Relaxed crystal structures

MoSBr (F-43m), relaxed in optB86b-vdW:
{"group": "F-43m", "cell": {"a": 9.938}, "sites": [["Mo", "16e", 0.5986, 0.5986, 0.5986], ["S", "16e", 0.3669, 0.3669, 0.3669], ["Br", "16e", 0.8728, 0.8728, 0.8728]]}

BiCuSBr2 (Cmcm), relaxed in optB86b-vdW:
{"group": "Cmcm", "cell": {"a": 4.056, "b": 13.122, "c": 8.869}, "sites": [["Cu", "4a", 0, 0, 0], ["Bi", "4c", 0, 0.3, 0.25], ["S", "4c", 0, 0.9379, 0.25], ["Br", "8f", 0, 0.6419, 0.0655]]}

AgSbSBr2 (Cmcm), relaxed in optB86b-vdW:
{"group": "Cmcm", "cell": {"a": 3.96, "b": 14.2, "c": 9.026}, "sites": [["Ag", "4a", 0, 0, 0], ["Sb", "4c", 0, 0.3018, 0.25], ["S", "4c", 0, 0.9218, 0.25], ["Br", "8f", 0, 0.6514, 0.0624]]}

NbSBr (R3m), relaxed in optB86b-vdW:
{"group": "R3m", "cell": {"a": 7.137, "c": 18.103}, "sites": [["Nb", "3a", 0, 0, 0.106], ["Nb", "9b", 0.1307, 0.8693, 0.9631], ["S", "3a", 0, 0, 0.8632], ["S", "9b", 0.8287, 0.1713, 0.0458], ["Br", "3a", 0, 0, 0.3697], ["Br", "9b", 0.1665, 0.8335, 0.2094]]}

TaSBr (R3m), relaxed in optB86b-vdW:
{"group": "R3m", "cell": {"a": 7.109, "c": 18.125}, "sites": [["Ta", "3a", 0, 0, 0.105], ["Ta", "9b", 0.1296, 0.8704, 0.962], ["S", "3a", 0, 0, 0.8607], ["S", "9b", 0.8284, 0.1716, 0.0452], ["Br", "3a", 0, 0, 0.368], ["Br", "9b", 0.1654, 0.8346, 0.2085]]}

BiSBr (Pnma), relaxed in optB86b-vdW:
{"group": "Pnma", "cell": {"a": 8.207, "b": 4.061, "c": 9.825}, "sites": [["Bi", "4c", 0.1398, 0.25, 0.1319], ["S", "4c", 0.8327, 0.25, 0.0536], ["Br", "4c", 0.5114, 0.25, 0.827]]}

TaNbS2Br2 (Cm), relaxed in optB86b-vdW:
{"group": "Cm", "cell": {"a": 12.342, "b": 7.126, "c": 7.281, "beta": 124.04}, "sites": [["Nb", "2a", 0.1055, 0, 0.3165], ["Nb", "2a", 0.0913, 0, 0.8924], ["Ta", "4b", 0.8945, 0.1963, 0.8868], ["S", "2a", 0.8587, 0, 0.5864], ["S", "2a", 0.8732, 0, 0.1363], ["S", "4b", 0.126, 0.2617, 0.1337], ["Br", "2a", 0.3671, 0, 0.108], ["Br", "2a", 0.374, 0, 0.6274], ["Br", "4b", 0.1258, 0.2494, 0.6296]]}

RhSBr (Pmmn), relaxed in optB86b-vdW:
{"group": "Pmmn", "origin": 2, "cell": {"a": 3.565, "b": 4.63, "c": 7.959}, "sites": [["Rh", "2a", 0.25, 0.25, 0.1287], ["S", "2b", 0.25, 0.75, 0.0624], ["Br", "2b", 0.25, 0.75, 0.6453]]}

IrSBr (Pmmn), relaxed in optB86b-vdW:
{"group": "Pmmn", "origin": 2, "cell": {"a": 3.609, "b": 4.618, "c": 7.974}, "sites": [["Ir", "2a", 0.25, 0.25, 0.1282], ["S", "2b", 0.25, 0.75, 0.0598], ["Br", "2b", 0.25, 0.75, 0.6454]]}

NbSBr (R3m), relaxed in r2SCAN:
{"group": "R3m", "cell": {"a": 7.204, "c": 18.316}, "sites": [["Nb", "3a", 0, 0, 0.106], ["Nb", "9b", 0.1291, 0.8709, 0.9635], ["S", "3a", 0, 0, 0.8653], ["S", "9b", 0.8318, 0.1682, 0.0458], ["Br", "3a", 0, 0, 0.3682], ["Br", "9b", 0.1647, 0.8353, 0.2102]]}
